Relaxed crystal structures

Fe2Ti3O8 (P43212), relaxed in r2SCAN+U:
{"group": "P4_32_12", "cell": {"a": 8.362, "c": 8.703}, "sites": [["Fe", "8b", 0.0005, 0.251, 0.3708], ["Ti", "4a", 0.1171, 0.1171, 0], ["Ti", "8b", 0.1208, 0.3667, 0.7452], ["O", "8b", 0.1018, 0.3873, 0.5316], ["O", "8b", 0.1043, 0.8556, 0.5132], ["O", "8b", 0.1111, 0.3619, 0.9821], ["O", "8b", 0.1402, 0.1449, 0.7739]]}

Zn11Fe6Ti6O32 (R-3m), relaxed in r2SCAN+U:
{"group": "R-3m", "cell": {"a": 11.972, "c": 14.472}, "sites": [["Zn", "6c", 0, 0, 0.3784], ["Zn", "18h", 0.8305, 0.1695, 0.049], ["Zn", "9e", 0.5, 0, 0], ["Fe", "18g", 0.2482, 0, 0.5], ["Ti", "18h", 0.0832, 0.9168, 0.1579], ["O", "6c", 0, 0, 0.2358], ["O", "18h", 0.9201, 0.0799, 0.0958], ["O", "18h", 0.1696, 0.8304, 0.5784], ["O", "18h", 0.0892, 0.9108, 0.4238], ["O", "36i", 0.3195, 0.414, 0.4268]]}

Zn11Mn6Fe6O32 (R-3m), relaxed in r2SCAN+U:
{"group": "R-3m", "cell": {"a": 11.797, "c": 14.431}, "sites": [["Zn", "6c", 0, 0, 0.3797], ["Zn", "18h", 0.8345, 0.1655, 0.0486], ["Zn", "9e", 0.5, 0, 0], ["Fe", "18g", 0.2513, 0, 0.5], ["Mn", "18h", 0.0812, 0.9188, 0.1632], ["O", "6c", 0, 0, 0.2362], ["O", "18h", 0.9232, 0.0768, 0.0978], ["O", "18h", 0.1738, 0.8262, 0.5766], ["O", "18h", 0.0896, 0.9104, 0.4243], ["O", "36i", 0.3209, 0.4179, 0.4268]]}

Zn11Mn6Fe6O32 (R32), relaxed in r2SCAN+U:
{"group": "R32", "cell": {"a": 11.798, "c": 14.452}, "sites": [["Zn", "6c", 0, 0, 0.3779], ["Zn", "18f", 0.8356, 0.1652, 0.0455], ["Zn", "9e", 0.2506, 0, 0.5], ["Fe", "9e", 0.7496, 0, 0.5], ["Fe", "9d", 0.4982, 0, 0], ["Mn", "18f", 0.0809, 0.9184, 0.1645], ["O", "6c", 0, 0, 0.2367], ["O", "18f", 0.9236, 0.0788, 0.1004], ["O", "18f", 0.1812, 0.3516, 0.5758], ["O", "18f", 0.0952, 0.18, 0.4191], ["O", "18f", 0.3198, 0.4168, 0.4229], ["O", "18f", 0.1005, 0.4199, 0.421]]}

Mg11Mn6Fe6O32 (R32), relaxed in r2SCAN+U:
{"group": "R32", "cell": {"a": 11.781, "c": 14.538}, "sites": [["Mg", "6c", 0, 0, 0.3773], ["Mg", "18f", 0.8357, 0.1646, 0.0447], ["Mg", "9e", 0.2524, 0, 0.5], ["Fe", "9e", 0.7505, 0, 0.5], ["Fe", "9d", 0.4985, 0, 0], ["Mn", "18f", 0.0817, 0.9186, 0.1663], ["O", "6c", 0, 0, 0.2383], ["O", "18f", 0.9228, 0.0783, 0.103], ["O", "18f", 0.1782, 0.3516, 0.5743], ["O", "18f", 0.094, 0.1806, 0.42], ["O", "18f", 0.3202, 0.4163, 0.4224], ["O", "18f", 0.0993, 0.4188, 0.4207]]}

Zn4Mn3Fe4O16 (Cm), relaxed in r2SCAN+U:
{"group": "Cm", "cell": {"a": 10.224, "b": 5.873, "c": 10.214, "beta": 110.48}, "sites": [["Mn", "2a", 0, 0, 0], ["Mn", "4b", -0.0026, 0.25, 0.2421], ["Fe", "2a", 0.4755, 0, 0.4807], ["Fe", "2a", 0.7406, 0, 0.7396], ["Fe", "4b", -0.0084, 0.2512, 0.7424], ["Zn", "2a", 0.1683, 0, 0.5449], ["Zn", "2a", 0.8139, 0, 0.4223], ["Zn", "2a", 0.6752, 0, 0.059], ["Zn", "2a", 0.3131, 0, 0.9407], ["O", "2a", 0.1031, 0, 0.3439], ["O", "2a", 0.8888, 0, 0.1233], ["O", "4b", 0.0969, 0.2322, 0.1148], ["O", "2a", 0.8708, 0, 0.6295], ["O", "2a", 0.1044, 0, 0.8773], ["O", "4b", 0.8775, 0.223, 0.8701], ["O", "2a", 0.6137, 0, 0.855], ["O", "2a", 0.3762, 0, 0.6187], ["O", "4b", 0.611, 0.2316, 0.625], ["O", "2a", 0.3938, 0, 0.1394], ["O", "2a", 0.6063, 0, 0.3516], ["O", "4b", 0.3936, 0.2461, 0.3592]]}

Zn11Fe6Sn6O32 (R32), relaxed in r2SCAN+U:
{"group": "R32", "cell": {"a": 12.25, "c": 14.546}, "sites": [["Zn", "6c", 0, 0, 0.376], ["Zn", "18f", 0.8258, 0.1716, 0.0483], ["Zn", "9e", 0.2416, 0, 0.5], ["Fe", "9e", 0.7607, 0, 0.5], ["Fe", "9d", 0.4978, 0, 0], ["Sn", "18f", 0.0868, 0.915, 0.1548], ["O", "6c", 0, 0, 0.2339], ["O", "18f", 0.9151, 0.0841, 0.0907], ["O", "18f", 0.1679, 0.3276, 0.5794], ["O", "18f", 0.0935, 0.1777, 0.416], ["O", "18f", 0.3143, 0.4065, 0.4232], ["O", "18f", 0.0952, 0.4118, 0.4205]]}

Zn11Fe6Ti6O32 (R32), relaxed in r2SCAN+U:
{"group": "R32", "cell": {"a": 11.964, "c": 14.525}, "sites": [["Zn", "6c", 0, 0, 0.375], ["Zn", "18f", 0.8292, 0.1687, 0.0465], ["Zn", "9e", 0.2463, 0, 0.5], ["Fe", "9e", 0.7528, 0, 0.5], ["Fe", "9d", 0.4987, 0, 0], ["Ti", "18f", 0.0863, 0.9192, 0.1579], ["O", "6c", 0, 0, 0.2346], ["O", "18f", 0.9189, 0.0818, 0.0983], ["O", "18f", 0.1772, 0.3436, 0.5783], ["O", "18f", 0.0942, 0.1793, 0.4184], ["O", "18f", 0.3167, 0.412, 0.423], ["O", "18f", 0.0987, 0.4167, 0.4207]]}

Zn11Mn6Fe6O32 (C2/m), relaxed in r2SCAN+U:
{"group": "C2/m", "cell": {"a": 11.79, "b": 11.791, "c": 8.347, "beta": 90}, "sites": [["Zn", "2b", 0, 0.5, 0], ["Zn", "4h", 0, 0.2487, 0.5], ["Zn", "4i", 0.3771, 0, 0.3811], ["Zn", "4i", 0.8808, 0, 0.3789], ["Zn", "8j", 0.6281, 0.2525, 0.8839], ["Fe", "4f", 0.25, 0.25, 0.5], ["Fe", "8j", 0.6228, 0.126, 0.2479], ["Mn", "4i", 0.2455, 0, 0.0011], ["Mn", "8j", 0.1237, 0.1219, 0.2452], ["O", "4i", 0.2371, 0, 0.2358], ["O", "4i", 0.0222, 0, 0.2562], ["O", "8j", 0.1378, 0.1153, 0.0224], ["O", "4i", 0.7494, 0, 0.2271], ["O", "4i", 0.5122, 0, 0.248], ["O", "8j", 0.6351, 0.1122, 0.0089], ["O", "8j", 0.4858, 0.2607, 0.7585], ["O", "8j", 0.3717, 0.1339, 0.5151], ["O", "8j", 0.2623, 0.2571, 0.7428], ["O", "8j", 0.3716, 0.3691, 0.523]]}

Zn11Fe6Ti6O32 (C2/m), relaxed in r2SCAN+U:
{"group": "C2/m", "cell": {"a": 11.878, "b": 11.981, "c": 8.428, "beta": 90.46}, "sites": [["Zn", "2b", 0, 0.5, 0], ["Zn", "4h", 0, 0.2528, 0.5], ["Zn", "4i", 0.3746, 0, 0.3793], ["Zn", "4i", 0.8748, 0, 0.3883], ["Zn", "8j", 0.632, 0.2458, 0.8806], ["Fe", "4f", 0.25, 0.25, 0.5], ["Fe", "8j", 0.6215, 0.124, 0.2511], ["Ti", "4i", 0.2418, 0, 0.9934], ["Ti", "8j", 0.1147, 0.125, 0.2424], ["O", "4i", 0.2356, 0, 0.2345], ["O", "4i", 0.0156, 0, 0.262], ["O", "8j", 0.1373, 0.1205, 0.0175], ["O", "4i", 0.7466, 0, 0.237], ["O", "4i", 0.5114, 0, 0.2489], ["O", "8j", 0.6331, 0.1124, 0.0129], ["O", "8j", 0.4903, 0.2544, 0.7574], ["O", "8j", 0.3714, 0.1337, 0.5135], ["O", "8j", 0.2636, 0.2539, 0.7406], ["O", "8j", 0.372, 0.3664, 0.5208]]}

Zn11Fe6Ti6O32 (R3), relaxed in r2SCAN+U:
{"group": "R3", "cell": {"a": 11.958, "c": 14.528}, "sites": [["Zn", "3a", 0, 0, 0.375], ["Zn", "3a", 0, 0, 0.618], ["Fe", "9b", 0.8297, 0.167, 0.0456], ["Zn", "9b", 0.1692, 0.8284, 0.9496], ["Zn", "9b", 0.2452, 0.0017, 0.4959], ["Fe", "9b", 0.7555, 0.0011, 0.4965], ["Zn", "9b", 0.4976, -0.0003, -0.0037], ["Ti", "9b", 0.0877, 0.9171, 0.1577], ["Ti", "9b", 0.9201, 0.0854, 0.8405], ["O", "3a", 0, 0, 0.2292], ["O", "3a", 0, 0, 0.764], ["O", "9b", 0.9186, 0.0839, 0.0908], ["O", "9b", 0.0804, 0.9208, 0.9018], ["O", "9b", 0.1783, 0.3443, 0.58], ["O", "9b", 0.3436, 0.1784, 0.4165], ["O", "9b", 0.094, 0.1805, 0.4173], ["O", "9b", 0.1785, 0.0945, 0.5769], ["O", "9b", 0.3248, 0.4179, 0.4234], ["O", "9b", 0.4149, 0.3199, 0.5688], ["O", "9b", 0.0968, 0.4229, 0.4207], ["O", "9b", 0.4176, 0.0965, 0.5706]]}
